Relaxed structures: amorphous Si60Ca40 oxide

A learned potential made each cell by melting and quenching, and DFT then relaxed it at 0 K.

A cell of the glass, with its volume free (Ca15O61Si23), relaxed in r2SCAN+rVV10:
99
Lattice="10.9843 0 0 0 10.9843 0 0 0 10.9843" pbc="T T T"
O 9.703 4.378 0.142
Si 6.974 1.019 0.239
O 5.729 4.862 0.439
Si 0.212 7.814 0.578
Si 0.108 4.978 0.687
O 5.447 0.785 0.892
Ca 9.876 2.249 0.883
Si 1.606 10.393 0.948
Ca 2.338 2.936 0.983
O 7.684 6.72 1.109
O 3.197 10.409 1.234
O 10.933 6.457 1.426
O 0.939 8.997 1.431
O 7.905 1.381 1.51
O 1.011 0.736 1.761
O 0.536 3.888 1.81
Si 4.617 10.824 1.885
O 5.479 9.44 2.167
O 3.57 3.671 2.572
Ca 5.437 4.946 2.609
Si 7.837 7.051 2.64
O 8.497 8.535 2.789
O 6.229 7.138 3.175
O 10.486 10.272 3.207
O 4.29 0.515 3.334
Si 0.286 0.728 3.32
O 10.254 1.97 3.306
Si 5.337 8.469 3.523
O 8.531 5.986 3.7
Ca 8.072 1.871 3.779
O 7.026 3.881 3.827
Ca 0.019 4.424 3.93
O 3.828 8.25 3.934
Si 9.34 9.394 3.866
Si 3.34 3.794 4.156
O 1.353 0.626 4.485
O 0.792 6.465 4.458
O 8.362 10.538 4.512
O 4.046 5.166 4.641
Si 4.672 1.155 4.806
O 4.463 2.744 4.838
O 1.886 3.541 4.769
Si 7.804 4.919 4.786
O 6.151 9.125 4.788
O 6.277 0.801 4.986
O 9.785 8.367 5.011
Ca 2.609 9.84 5.095
Si 7.008 10.365 5.392
O 9.039 4.015 5.474
Ca 2.935 6.83 5.512
Si 0.051 7.427 5.501
O 6.976 5.61 5.949
O 3.808 0.518 5.962
O 1.187 8.385 6.123
Ca 1.745 1.909 6.385
O 10.34 6.437 6.614
O 9.346 1.713 6.708
Ca 4.991 4.385 6.68
O 7.238 10.044 6.923
Si 9.259 3.26 6.975
O 3.622 9.081 7.024
O 4.683 6.668 7.141
Ca 6.913 7.563 7.134
O 10.628 4 7.537
O 6.129 1.952 7.649
O 3.229 3.042 7.765
O 0.834 0.424 7.934
Si 10.894 5.577 7.874
Ca 5.122 10.819 7.886
Si 4.212 7.949 8.028
O 8.147 3.659 8.138
O 1.482 5.807 8.168
Ca 9.001 0.023 8.256
O 10.026 8.896 8.326
Ca 1.398 9.18 8.279
Si 6.783 2.904 8.701
O 5.469 8.583 8.824
O 5.852 4.296 8.93
O 2.959 7.635 8.981
Si 3.231 2.206 9.13
O 10.049 6.211 9.12
O 3.679 0.698 9.173
O 7.886 7.442 9.218
Si 9.469 7.771 9.304
Si 0.696 0.897 9.46
Si 2.169 6.257 9.65
O 1.67 2.176 9.83
O 10.179 1.175 9.924
O 3.675 5.589 9.907
O 7.055 2.364 10.221
Si 4.786 4.488 10.212
O 1.197 7.474 10.338
O 7.316 10.741 10.278
O 4.008 3.053 10.356
Ca 7.863 5.29 10.387
O 1.27 10.581 10.365
O 1.402 5.047 10.661
Ca 6.715 8.626 10.74
O 9.799 8.263 10.856

A cell of the glass, with its volume free (Ca15O61Si23), relaxed in r2SCAN+rVV10:
99
Lattice="11.0249 0 0 0 11.0249 0 0 0 11.0249" pbc="T T T"
O 8.673 6.859 0.078
Si 5.687 6.727 0.151
O 4.134 7.162 0.18
Ca 1.578 5.72 0.287
O 10.405 2.419 0.359
O 1.946 8.357 0.43
Ca 6.335 10.263 0.355
O 10.367 5.051 0.665
Ca 0.792 10.457 1.059
Ca 3.571 2.846 1.235
Si 9.416 6.19 1.325
Si 3.321 8.062 1.276
O 4.098 9.495 1.307
O 8.149 1.954 1.679
O 6.15 6.56 1.666
O 5.132 0.717 1.804
Si 9.744 1.938 1.827
O 6.146 3.922 1.776
O 1.6 3.991 1.754
O 7.014 9.247 2.143
O 2.506 0.502 2.17
O 8.358 5.36 2.208
O 10.32 7.237 2.178
O 10.467 0.596 2.291
Si 3.942 10.802 2.31
Si 6.737 5.248 2.405
O 3.004 7.281 2.593
O 10.286 3.055 2.955
Ca 6.283 2.061 3.053
Si 0.745 3.775 3.071
O 0.827 9.292 3.135
O 4.234 3.093 3.417
Si 10.618 8.323 3.392
Si 7.644 9.284 3.563
O 9.266 9.111 3.716
O 0.31 5.152 3.832
O 4.125 10.139 3.824
O 6.528 5.414 4.021
Ca 0.931 0.496 4.099
O 1.641 2.825 4.074
O 7.388 10.792 4.228
Si 3.225 2.857 4.624
Ca 2.512 8.04 4.6
O 7.097 8.083 4.585
O 8.881 6.04 4.803
O 0.054 7.47 4.779
Si 10.529 5.941 4.993
Si 7.298 6.526 4.996
O 3.524 1.312 5.13
O 7.152 2.253 5.09
Si 3.733 10.758 5.296
Si 7.835 0.818 5.356
O 9.461 1.144 5.424
Ca 8.942 3.626 5.576
O 2.319 10.122 5.708
O 3.38 3.811 5.894
O 0.896 1.631 6.336
O 10.609 5.074 6.334
O 4.941 10.411 6.336
Ca 5.636 4.059 6.368
O 6.695 6.206 6.428
O 3.719 7.623 6.495
O 7.412 0.201 6.802
Si 10.465 1.197 6.774
O 7.634 3.679 7.442
Si 5.902 0.049 7.484
Ca 1.669 3.678 7.486
O 10.473 10.824 7.508
O 9.855 2.461 7.642
O 1.71 6.056 7.632
O 5.319 1.518 7.777
Si 2.925 7.067 7.763
Ca 5.932 7.84 7.754
Ca 1.76 10.877 7.901
Ca 10.385 6.133 8.373
Si 8.49 2.854 8.5
O 4.601 3.796 8.455
O 2.811 1.779 8.628
O 4.185 6.345 8.629
O 8.443 7.851 8.607
O 2.478 8.39 8.711
O 6.13 10.06 8.688
Ca 8.679 10.471 8.723
Si 4.327 2.187 8.917
O 7.91 1.595 9.292
O 0.486 4.23 9.545
Si 4.376 4.995 9.537
O 8.935 3.921 9.735
O 0.331 7.286 9.907
Si 1.332 8.517 9.903
O 0.84 10.038 9.858
Si 8.138 8.068 10.171
O 5.813 5.33 10.308
O 6.456 7.89 10.349
O 4.923 2.055 10.401
Si 10.373 3.82 10.573
O 3.287 4.541 10.581
O 8.443 9.545 10.687
Ca 6.968 2.931 10.97
